Relaxed surfaces of Ni2GaAl2 (P-3m1)

Miller indices refer to the conventional cell with roughly a = 4.0 Å, c = 4.9 Å. A slab's termination, or an adsorbate's site, needn't be the most stable one. Unless it was free, the lattice is the bulk crystal's, which may come from another functional.

A (01-11) slab (12 Al, 6 Ga and 12 Ni atoms), relaxed in PBEsol:
30
Lattice="3.9924 0 0 -1.9962 5.9879 0 0 0 29.8675" pbc="T T F"
Al 1.997 3.451 7.245
Ni 0.001 4.794 7.5
Ga 0.001 0.136 7.671
Ni 1.997 1.267 8.395
Al 0 2.719 8.774
Al 0 5.266 9.837
Ni 0 0.735 10.172
Ga 1.997 2.004 10.678
Ni 0.001 3.254 11.235
Al 1.996 4.731 11.586
Al 0 1.245 12.625
Ni 1.996 2.729 12.99
Ga 0 3.99 13.532
Ni 1.996 5.246 14.043
Al 1.996 0.742 14.409
Al 1.996 3.253 15.459
Ni 0 4.736 15.825
Ga 0 0.004 16.335
Ni 1.996 1.266 16.877
Al 0 2.749 17.243
Al 0 5.252 18.282
Ni -0.001 0.74 18.632
Ga 1.996 1.991 19.189
Ni 0 3.259 19.696
Al 1.996 4.716 20.031
Al 0 1.276 21.094
Ni 1.996 2.727 21.472
Ga -0.001 3.858 22.196
Ni 1.995 5.188 22.368
Al 1.996 0.543 22.623

A (11-20) slab (12 Al, 6 Ga and 12 Ni atoms), relaxed in PBEsol:
30
Lattice="4.8888 0 0 0 6.915 0 0 0 23.961" pbc="T T F"
Ga 0 3.458 6.888
Al 3.163 1.115 6.992
Al 1.726 5.8 6.992
Ni 0.7 1.146 7.067
Ni 4.189 5.769 7.067
Ga 0 0 9.012
Al 1.725 2.309 8.953
Ni 4.166 2.323 8.998
Ni 0.723 4.592 8.998
Al 3.164 4.606 8.953
Ni 0.724 1.156 10.987
Al 3.16 1.16 10.976
Ga 0 3.458 10.98
Al 1.729 5.755 10.976
Ni 4.165 5.759 10.987
Ga 0 0 12.981
Al 1.729 2.298 12.985
Ni 4.165 2.302 12.974
Ni 0.724 4.613 12.974
Al 3.16 4.617 12.985
Ga 0 3.458 14.949
Ni 0.723 1.135 14.963
Al 3.164 1.148 15.008
Al 1.725 5.767 15.008
Ni 4.166 5.78 14.963
Ni 4.189 2.311 16.894
Ni 0.7 4.604 16.894
Al 1.726 2.343 16.969
Al 3.163 4.572 16.969
Ga 0 0 17.073

A (10-10) slab (10 Al, 5 Ga and 10 Ni atoms), relaxed in PBEsol with the first 12 atoms held:
25
Lattice="3.9924 0 0 0 4.8888 0 0 0 30.115" pbc="T T F"
Al 1.996 1.724 11.6
Ni 1.996 4.166 11.6
Ga 0 0 12.753
Ni 1.996 0.723 13.905
Al 1.996 3.165 13.905
Al 0 1.724 15.058
Ni 0 4.166 15.058
Ga 1.996 0 16.21
Ni 0 0.723 17.363
Al 0 3.165 17.363
Al 1.996 1.724 18.515
Ni 1.996 4.166 18.515
Ni 1.996 0.743 7.138
Al 1.996 3.19 7.121
Al 0 1.707 8.058
Ni 0 4.179 8.093
Ga 1.996 4.884 9.328
Al 0 3.156 10.397
Ni 0 0.726 10.451
Ga 0 0.016 19.692
Al 1.996 3.174 20.769
Ni 1.996 0.751 20.851
Al 0 1.771 21.958
Ni 0 4.211 22.008
Ga 1.996 4.559 23.111

A (02-21) slab (28 Al, 14 Ga and 28 Ni atoms), relaxed in PBEsol:
70
Lattice="3.9924 0 0 0 20.7417 0 0 0 25.389" pbc="T T F"
Ga 0 0.392 6.917
Al 1.996 3.462 7.352
Al 0 13.897 7.411
Ni 1.996 1.063 7.867
Ni 1.996 15.1 7.937
Ni 0 4.701 7.973
Ni 0 11.504 7.994
Ga 0 16.356 8.444
Ga 1.996 5.927 8.467
Al 1.996 12.696 8.561
Al 0 2.419 8.718
Al 0 9.153 8.72
Al 1.996 19.507 8.689
Ni 0 0.071 9.399
Ni 1.996 10.42 9.355
Ni 1.996 17.213 9.43
Ni 0 6.826 9.453
Al 1.996 8.141 10.197
Al 0 18.517 10.201
Ga 1.996 1.141 10.264
Ga 0 11.485 10.301
Al 1.996 14.89 10.301
Al 0 4.556 10.366
Ni 1.996 5.853 11.028
Ni 0 16.218 11
Ni 1.996 12.586 11.105
Ni 0 2.23 11.162
Al 0 13.91 11.849
Ga 1.996 17.311 11.816
Al 1.996 3.549 11.891
Ga 0 6.953 11.858
Al 1.996 10.266 11.887
Al 0 20.644 11.906
Ni 1.996 1.238 12.663
Ni 1.996 7.98 12.714
Ni 0 11.611 12.675
Ni 0 18.353 12.726
Al 1.996 5.681 13.54
Al 0 9.325 13.502
Ga 1.996 12.637 13.531
Al 0 16.041 13.498
Al 1.996 19.688 13.483
Ga 0 2.279 13.573
Ni 1.996 17.361 14.227
Ni 0 7.005 14.284
Ni 1.996 3.373 14.389
Ni 0 13.738 14.361
Al 1.996 15.035 15.023
Al 0 4.7 15.088
Ga 1.996 8.106 15.088
Ga 0 18.45 15.125
Al 1.996 1.074 15.188
Al 0 11.45 15.192
Ni 1.996 12.765 15.936
Ni 0 2.378 15.959
Ni 0 9.17 16.034
Ni 1.996 19.519 15.99
Al 0 0.084 16.7
Al 1.996 10.438 16.669
Al 1.996 17.171 16.671
Al 0 6.895 16.828
Ga 1.996 3.235 16.945
Ga 0 13.663 16.922
Ni 1.996 8.087 17.395
Ni 1.996 14.889 17.416
Ni 0 4.491 17.452
Ni 0 18.528 17.522
Al 1.996 5.693 17.978
Al 0 16.129 18.037
Ga 1.996 19.198 18.472
